Relaxed structures from a DFT study of Be on Ga's site at the Ga core of the 30° Shockley partial in GaAs (F-43m)

They can include metastable forms and reference structures, such as a clean host or a free molecule. Learned potentials proposed many of the starting structures, and made any amorphous part.

The defect in the perfect supercell (As288BeGa287, charge +1), relaxed in r2SCAN:
576
Lattice="20.8284 -19.6372 0 20.8284 19.6372 0 0 0 16.0337" pbc="T T T"
As 20.827 -17.183 0
Ga 23.14 -16.364 0.001
As 16.2 -13.911 0
As 23.143 -13.908 0.001
Ga 18.514 -13.093 0.001
Ga 25.457 -13.089 0.001
As 11.571 -10.637 0.001
As 18.515 -10.636 0.001
As 25.461 -10.634 0.001
Ga 13.885 -9.82 0.001
Ga 20.829 -9.819 0.002
As 13.886 -7.362 0.001
As 20.831 -7.362 0.001
Ga 9.254 -6.547 0.001
Ga 16.2 -6.545 0.002
Ga 23.148 -6.547 0.002
As 9.255 -4.09 0
As 16.2 -4.087 0.001
As 23.146 -4.091 0.001
Ga 4.624 -3.273 0
Ga 11.569 -3.271 0.001
Ga 18.515 -3.271 0.002
Ga 25.464 -3.278 0
As 4.627 -0.817 0
As 11.57 -0.814 0
As 18.514 -0.814 0.001
As 25.461 -0.82 0.001
As 39.339 -0.822 -0.001
Ga 6.94 0.002 0.001
Ga 13.883 0.005 0.001
Ga 20.829 0.001 0.002
Ga 27.777 -0.008 0
As 34.715 2.449 -0.001
As 6.942 2.458 0
As 13.884 2.462 0
As 20.828 2.458 0
As 27.773 2.451 0
Ga 9.255 3.279 0.001
Ga 16.197 3.282 0.001
Ga 23.143 3.273 0.002
Ga 30.088 3.265 0.001
Ga 37.027 3.268 0
As 9.259 5.735 0
As 16.196 5.738 -0.001
As 23.141 5.729 0
As 30.087 5.724 0.001
Ga 25.456 6.544 0.001
Ga 32.4 6.542 0.001
Ga 11.57 6.563 0
Ga 18.509 6.553 0.001
As 18.508 9.007 -0.002
As 25.455 9 0
Ga 20.82 9.821 0.001
Ga 27.769 9.816 0.001
As 27.769 12.273 0
Ga 23.134 13.091 0
As 23.139 15.547 -0.001
Ga 20.822 19.634 0
Ga 33.58 -6.566 1.948
Ga 19.67 -16.366 2.005
As 19.672 -13.909 2.005
As 26.614 -13.907 2.005
Ga 15.043 -13.095 2.005
Ga 21.986 -13.091 2.005
As 15.043 -10.636 2.005
As 21.988 -10.635 2.005
As 28.932 -10.632 2.003
Ga 10.413 -9.821 2.006
Ga 17.357 -9.819 2.006
Ga 24.303 -9.818 2.005
As 10.413 -7.363 2.005
As 17.358 -7.361 2.005
As 24.311 -7.362 2.003
As 31.251 -7.357 1.994
Ga 26.631 -6.55 1.997
Ga 12.727 -6.546 2.006
Ga 19.674 -6.545 2.006
As 5.783 -4.091 2.004
As 12.728 -4.088 2.005
As 19.673 -4.088 2.005
As 26.622 -4.093 2.003
As 33.556 -4.101 1.993
Ga 8.096 -3.273 2.005
Ga 15.042 -3.271 2.006
Ga 21.989 -3.273 2.006
Ga 28.941 -3.285 1.996
Ga 35.865 -3.285 1.996
As 1.154 -0.818 2.003
As 8.098 -0.816 2.004
As 15.042 -0.813 2.005
As 21.987 -0.817 2.005
As 28.934 -0.826 2.002
As 35.87 -0.823 2.002
Ga 3.467 0 2.005
Ga 10.411 0.003 2.005
Ga 17.356 0.004 2.006
Ga 24.303 -0.003 2.005
Ga 31.251 -0.02 1.996
Ga 38.181 -0.005 2.003
As 31.247 2.443 2.002
As 3.47 2.456 2.004
As 10.413 2.46 2.004
As 17.355 2.461 2.004
As 24.301 2.454 2.005
As 38.185 2.453 2.004
Ga 5.783 3.275 2.005
Ga 12.726 3.281 2.005
Ga 19.67 3.276 2.006
Ga 26.616 3.269 2.005
Ga 33.558 3.265 2.004
As 12.726 5.737 2.002
As 19.668 5.732 2.004
As 26.614 5.726 2.005
As 33.558 5.724 2.004
Ga 21.983 6.547 2.005
Ga 28.928 6.541 2.005
Ga 8.099 6.551 2.004
Ga 15.036 6.565 2
As 15.031 9.022 1.989
As 21.982 9.003 2.003
As 28.928 8.999 2.005
Ga 10.419 9.826 1.997
Ga 17.346 9.826 2.004
Ga 24.296 9.818 2.005
As 17.336 12.28 1.988
As 24.295 12.274 2.003
Ga 19.651 13.09 1.999
Ga 26.609 13.09 2.005
As 19.665 15.546 2.001
Ga 21.978 16.362 2.004
As 20.828 -17.182 4.008
Ga 23.141 -16.364 4.009
As 16.201 -13.91 4.009
As 23.143 -13.908 4.009
Ga 18.514 -13.092 4.01
Ga 25.457 -13.09 4.01
As 11.571 -10.638 4.009
As 18.515 -10.635 4.009
As 25.459 -10.635 4.009
Ga 13.885 -9.82 4.01
Ga 20.83 -9.818 4.01
Ga 27.775 -9.819 4.008
As 13.886 -7.362 4.009
As 20.833 -7.362 4.009
As 27.779 -7.363 4.008
Ga 30.097 -6.553 4.001
Ga 9.253 -6.547 4.01
Ga 16.201 -6.545 4.01
Ga 23.15 -6.547 4.008
As 9.255 -4.09 4.008
As 16.2 -4.087 4.009
As 23.147 -4.091 4.009
As 30.091 -4.095 4.007
As 37.025 -4.092 4.005
Ga 4.623 -3.274 4.009
Ga 11.569 -3.271 4.009
Ga 18.515 -3.27 4.011
Ga 25.464 -3.278 4.008
Ga 32.408 -3.286 4
As 4.626 -0.818 4.008
As 11.57 -0.814 4.009
As 18.514 -0.813 4.01
As 25.461 -0.821 4.008
As 32.403 -0.826 4.007
As 39.341 -0.819 4.007
Ga 6.939 0.001 4.009
Ga 13.883 0.004 4.009
Ga 20.83 0.001 4.01
Ga 27.777 -0.008 4.008
Ga 34.716 -0.008 4.006
As 6.941 2.457 4.009
As 13.883 2.461 4.008
As 20.828 2.458 4.009
As 27.774 2.45 4.008
As 34.715 2.452 4.008
Ga 9.254 3.276 4.009
Ga 16.196 3.283 4.008
Ga 23.143 3.272 4.01
Ga 30.089 3.263 4.007
Ga 37.028 3.27 4.009
As 9.256 5.732 4.008
As 16.194 5.74 4.005
As 23.141 5.729 4.009
As 30.087 5.722 4.008
Ga 25.456 6.544 4.01
Ga 32.4 6.541 4.009
Ga 11.57 6.553 4.009
Ga 18.509 6.551 4.009
As 11.571 9.007 4.006
As 18.509 9.006 4.006
As 25.455 9 4.009
Ga 13.886 9.826 4.005
Ga 20.822 9.821 4.008
Ga 27.769 9.816 4.01
As 13.879 12.28 3.993
As 20.818 12.276 4.003
As 27.768 12.273 4.009
Ga 16.193 13.086 4.005
Ga 23.133 13.091 4.007
As 23.138 15.547 4.007
Ga 18.508 16.36 4.007
Ga 20.825 19.636 4.008
Ga 19.67 -16.365 6.013
As 19.672 -13.908 6.013
As 26.614 -13.908 6.014
Ga 15.043 -13.093 6.014
Ga 21.986 -13.091 6.014
As 15.044 -10.636 6.013
As 21.987 -10.635 6.014
As 28.93 -10.634 6.014
Ga 17.358 -9.818 6.014
Ga 24.302 -9.819 6.015
As 10.413 -7.364 6.013
As 17.36 -7.361 6.013
As 24.305 -7.363 6.014
As 31.245 -7.362 6.013
Ga 33.562 -6.552 6.014
Ga 12.727 -6.546 6.014
Ga 19.676 -6.545 6.015
Ga 26.622 -6.549 6.015
As 5.782 -4.091 6.012
As 12.728 -4.088 6.013
As 19.674 -4.088 6.013
As 26.62 -4.093 6.014
As 33.558 -4.094 6.012
Ga 8.096 -3.273 6.013
Ga 15.042 -3.27 6.014
Ga 21.99 -3.274 6.015
Ga 28.937 -3.282 6.014
Ga 35.871 -3.28 6.013
As 1.155 -0.818 6.012
As 8.098 -0.817 6.013
As 15.042 -0.813 6.013
As 21.988 -0.817 6.013
As 28.933 -0.823 6.013
As 35.872 -0.821 6.013
Ga 3.468 0 6.013
Ga 10.411 0.002 6.014
Ga 17.355 0.006 6.014
Ga 24.304 -0.003 6.014
Ga 31.248 -0.01 6.013
Ga 38.184 -0.004 6.013
As 31.246 2.449 6.013
As 3.47 2.456 6.013
As 10.412 2.459 6.013
As 17.354 2.464 6.013
As 24.302 2.454 6.013
As 38.185 2.454 6.013
Ga 5.784 3.274 6.014
Ga 12.726 3.278 6.014
Ga 19.669 3.277 6.014
Ga 26.617 3.268 6.014
Ga 33.558 3.267 6.013
As 12.726 5.734 6.013
As 19.668 5.733 6.013
As 26.615 5.725 6.013
As 33.558 5.726 6.013
Ga 8.099 6.548 6.014
Ga 21.982 6.548 6.014
Ga 28.929 6.539 6.014
Ga 15.04 6.554 6.014
As 15.038 9.008 6.013
As 21.981 9.004 6.013
As 28.928 8.997 6.013
Ga 10.417 9.819 6.014
Ga 17.352 9.822 6.013
Ga 24.295 9.818 6.013
Ga 31.241 9.816 6.014
As 17.351 12.277 6.012
As 24.292 12.274 6.012
Ga 19.663 13.09 6.013
Ga 26.607 13.09 6.013
As 19.668 15.547 6.012
Ga 21.98 16.363 6.013
As 20.828 -17.182 8.017
Ga 23.141 -16.364 8.018
As 16.201 -13.909 8.018
As 23.143 -13.908 8.018
Ga 18.515 -13.092 8.018
Ga 25.457 -13.09 8.019
As 11.571 -10.638 8.017
As 18.515 -10.635 8.018
As 25.459 -10.635 8.018
Ga 13.885 -9.82 8.018
Ga 20.83 -9.818 8.019
Ga 27.775 -9.819 8.021
As 13.886 -7.362 8.017
As 20.834 -7.361 8.019
As 27.778 -7.363 8.02
Ga 30.097 -6.552 8.027
Ga 9.253 -6.547 8.018
Ga 16.201 -6.545 8.018
Ga 23.151 -6.547 8.022
As 9.255 -4.09 8.017
As 16.2 -4.087 8.017
As 23.147 -4.091 8.019
As 30.091 -4.094 8.019
As 37.025 -4.092 8.019
Ga 4.624 -3.274 8.018
Ga 11.569 -3.271 8.018
Ga 18.515 -3.27 8.018
Ga 25.464 -3.278 8.021
Ga 32.408 -3.286 8.026
As 4.626 -0.817 8.017
As 11.57 -0.814 8.017
As 18.514 -0.813 8.017
As 25.461 -0.821 8.018
As 32.403 -0.825 8.018
As 39.341 -0.819 8.017
Ga 6.939 0.001 8.018
Ga 13.883 0.005 8.018
Ga 20.83 0.001 8.018
Ga 27.777 -0.008 8.02
Ga 34.716 -0.007 8.02
As 6.941 2.457 8.018
As 13.883 2.462 8.018
As 20.828 2.458 8.017
As 27.774 2.45 8.018
As 34.715 2.452 8.018
Ga 9.255 3.277 8.018
Ga 16.196 3.283 8.02
Ga 23.143 3.272 8.018
Ga 30.089 3.263 8.021
Ga 37.028 3.27 8.018
As 9.256 5.732 8.018
As 16.194 5.74 8.022
As 23.141 5.729 8.017
As 30.087 5.722 8.018
Ga 25.456 6.544 8.018
Ga 32.4 6.541 8.018
Ga 11.57 6.553 8.019
Ga 18.509 6.551 8.019
As 11.571 9.007 8.021
As 18.509 9.006 8.019
As 25.455 9 8.017
Ga 13.886 9.826 8.023
Ga 20.822 9.821 8.018
Ga 27.769 9.816 8.018
As 13.879 12.28 8.034
As 20.818 12.276 8.021
As 27.768 12.273 8.016
Ga 16.193 13.086 8.022
Ga 23.133 13.091 8.019
As 23.139 15.547 8.017
Ga 18.508 16.361 8.018
Ga 20.825 19.636 8.018
Ga 19.67 -16.365 10.022
As 19.672 -13.908 10.022
As 26.614 -13.907 10.023
Ga 15.043 -13.094 10.023
Ga 21.986 -13.091 10.023
As 15.043 -10.636 10.022
As 21.988 -10.634 10.023
As 28.932 -10.632 10.025
Ga 10.413 -9.821 10.022
Ga 17.357 -9.819 10.023
Ga 24.303 -9.818 10.025
As 10.413 -7.363 10.021
As 17.358 -7.361 10.022
As 24.311 -7.362 10.025
As 31.251 -7.357 10.032
Ga 12.727 -6.546 10.022
Ga 19.674 -6.545 10.023
Ga 26.631 -6.55 10.033
As 5.783 -4.09 10.021
As 12.728 -4.088 10.021
As 19.673 -4.088 10.022
As 26.622 -4.093 10.024
As 33.556 -4.099 10.031
Ga 8.096 -3.272 10.022
Ga 15.042 -3.27 10.022
Ga 21.989 -3.273 10.024
Ga 28.941 -3.285 10.032
Ga 35.866 -3.284 10.03
As 1.154 -0.818 10.021
As 8.098 -0.816 10.021
As 15.042 -0.813 10.022
As 21.987 -0.817 10.022
As 28.934 -0.825 10.024
As 35.871 -0.823 10.023
Ga 3.467 0 10.022
Ga 10.411 0.004 10.022
Ga 17.356 0.005 10.023
Ga 24.303 -0.003 10.023
Ga 31.251 -0.019 10.031
Ga 38.181 -0.005 10.023
As 31.247 2.443 10.024
As 3.47 2.456 10.022
As 10.413 2.46 10.022
As 17.355 2.462 10.022
As 24.301 2.454 10.021
As 38.185 2.454 10.022
Ga 5.783 3.275 10.023
Ga 12.726 3.281 10.023
Ga 19.67 3.277 10.023
Ga 26.616 3.269 10.023
Ga 33.558 3.266 10.024
As 12.726 5.738 10.024
As 19.669 5.732 10.022
As 26.614 5.726 10.021
As 33.558 5.725 10.022
Ga 21.983 6.548 10.022
Ga 28.928 6.541 10.022
Ga 8.099 6.551 10.024
Ga 15.036 6.566 10.028
As 15.031 9.023 10.037
As 21.982 9.003 10.021
As 28.928 8.999 10.021
Ga 10.419 9.826 10.031
Ga 17.346 9.826 10.023
Ga 24.296 9.818 10.022
As 17.335 12.28 10.037
As 24.295 12.274 10.021
Ga 19.65 13.09 10.027
Ga 26.609 13.09 10.022
As 19.665 15.547 10.023
Ga 21.978 16.362 10.022
Ga 33.579 -6.564 10.079
As 20.827 -17.183 12.026
Ga 23.14 -16.364 12.027
As 16.2 -13.911 12.026
As 23.143 -13.908 12.027
Ga 18.514 -13.093 12.027
Ga 25.458 -13.089 12.028
As 11.571 -10.637 12.026
As 18.515 -10.636 12.026
As 25.461 -10.634 12.027
Ga 13.885 -9.82 12.027
Ga 20.83 -9.818 12.027
Ga 27.776 -9.814 12.033
As 13.886 -7.362 12.026
As 20.831 -7.362 12.026
As 27.797 -7.36 12.034
Ga 9.254 -6.547 12.026
Ga 16.2 -6.545 12.027
Ga 23.148 -6.547 12.028
As 9.255 -4.089 12.025
As 16.2 -4.087 12.026
As 23.147 -4.091 12.027
As 30.1 -4.101 12.029
As 37.02 -4.098 12.033
Ga 4.624 -3.273 12.026
Ga 11.569 -3.271 12.026
Ga 18.515 -3.271 12.027
Ga 25.464 -3.278 12.029
As 4.627 -0.817 12.025
As 11.57 -0.814 12.026
As 18.514 -0.814 12.026
As 25.461 -0.82 12.026
As 32.407 -0.844 12.033
As 39.339 -0.821 12.026
Ga 6.94 0.002 12.026
Ga 13.883 0.005 12.027
Ga 20.83 0.001 12.027
Ga 27.777 -0.007 12.029
Ga 34.712 -0.012 12.031
As 34.715 2.449 12.026
As 6.942 2.458 12.026
As 13.884 2.462 12.026
As 20.828 2.458 12.026
As 27.773 2.451 12.026
Ga 9.255 3.28 12.027
Ga 16.197 3.282 12.027
Ga 23.143 3.273 12.027
Ga 30.088 3.265 12.027
Ga 37.027 3.268 12.027
As 9.258 5.735 12.027
As 16.195 5.738 12.027
As 23.141 5.729 12.025
As 30.087 5.724 12.026
Ga 25.456 6.544 12.026
Ga 32.4 6.542 12.027
Ga 11.57 6.564 12.029
Ga 18.509 6.553 12.027
As 11.575 9.016 12.034
As 18.507 9.008 12.026
As 25.455 9.001 12.025
Ga 20.82 9.821 12.026
Ga 27.769 9.816 12.026
Ga 13.875 9.886 12.038
As 20.821 12.276 12.026
As 27.769 12.273 12.025
Ga 16.133 13.076 12.038
Ga 23.134 13.091 12.026
As 23.139 15.547 12.025
Ga 18.499 16.357 12.027
Ga 20.823 19.635 12.026
Ga 30.129 -6.565 12.075
Ga 32.43 -3.314 12.074
As 13.809 12.331 12.155
Ga 19.666 -16.369 14.03
As 19.67 -13.911 14.03
As 26.62 -13.902 14.031
Ga 15.043 -13.094 14.031
Ga 21.984 -13.092 14.031
As 15.043 -10.636 14.03
As 21.986 -10.636 14.031
As 28.947 -10.619 14.031
Ga 10.413 -9.821 14.031
Ga 17.357 -9.819 14.031
Ga 24.302 -9.819 14.031
Ga 31.254 -9.753 14.031
As 10.413 -7.363 14.03
As 17.358 -7.361 14.03
As 24.306 -7.363 14.031
As 31.396 -7.309 14.029
Ga 26.625 -6.552 14.032
Be 33.554 -6.551 14.032
Ga 12.727 -6.546 14.031
Ga 19.674 -6.545 14.031
As 33.559 -4.253 14.028
As 5.783 -4.09 14.029
As 12.728 -4.088 14.03
As 19.673 -4.088 14.03
As 26.622 -4.094 14.031
Ga 8.096 -3.272 14.03
Ga 15.042 -3.271 14.031
Ga 21.989 -3.274 14.031
Ga 28.942 -3.286 14.031
Ga 35.814 -3.311 14.03
As 1.155 -0.817 14.029
As 8.098 -0.816 14.03
As 15.042 -0.813 14.03
As 21.987 -0.817 14.03
As 28.934 -0.825 14.03
As 35.863 -0.842 14.029
Ga 3.468 0.001 14.03
Ga 10.411 0.004 14.031
Ga 17.356 0.005 14.031
Ga 24.303 -0.003 14.031
Ga 31.251 -0.013 14.031
Ga 38.172 -0.015 14.03
As 31.245 2.447 14.03
As 38.182 2.446 14.03
As 3.472 2.458 14.03
As 10.413 2.46 14.03
As 17.355 2.462 14.03
As 24.301 2.454 14.03
Ga 5.785 3.279 14.031
Ga 12.726 3.282 14.031
Ga 19.67 3.277 14.031
Ga 26.616 3.269 14.031
Ga 33.557 3.267 14.031
As 12.727 5.738 14.03
As 19.668 5.733 14.03
As 26.614 5.726 14.03
As 33.557 5.726 14.03
Ga 21.983 6.548 14.031
Ga 28.928 6.541 14.031
Ga 8.105 6.563 14.031
Ga 15.037 6.565 14.031
As 15.031 9.018 14.03
As 21.982 9.003 14.029
As 28.928 8.999 14.03
Ga 17.343 9.829 14.03
Ga 24.295 9.818 14.03
As 17.341 12.282 14.029
As 24.295 12.274 14.029
Ga 19.653 13.089 14.03
Ga 26.609 13.09 14.03
As 19.666 15.546 14.029
Ga 21.977 16.363 14.03
As 13.809 12.33 15.903
Ga 27.776 -9.814 16.03
As 27.797 -7.361 16.027
Ga 30.129 -6.566 15.986
As 30.101 -4.102 16.03
As 37.019 -4.098 16.025
Ga 32.431 -3.314 15.986
As 32.407 -0.844 16.026
Ga 34.712 -0.012 16.029
As 11.575 9.016 16.026
Ga 13.876 9.885 16.024
As 20.821 12.276 16.031
Ga 16.133 13.075 16.023
Ga 18.498 16.357 16.032
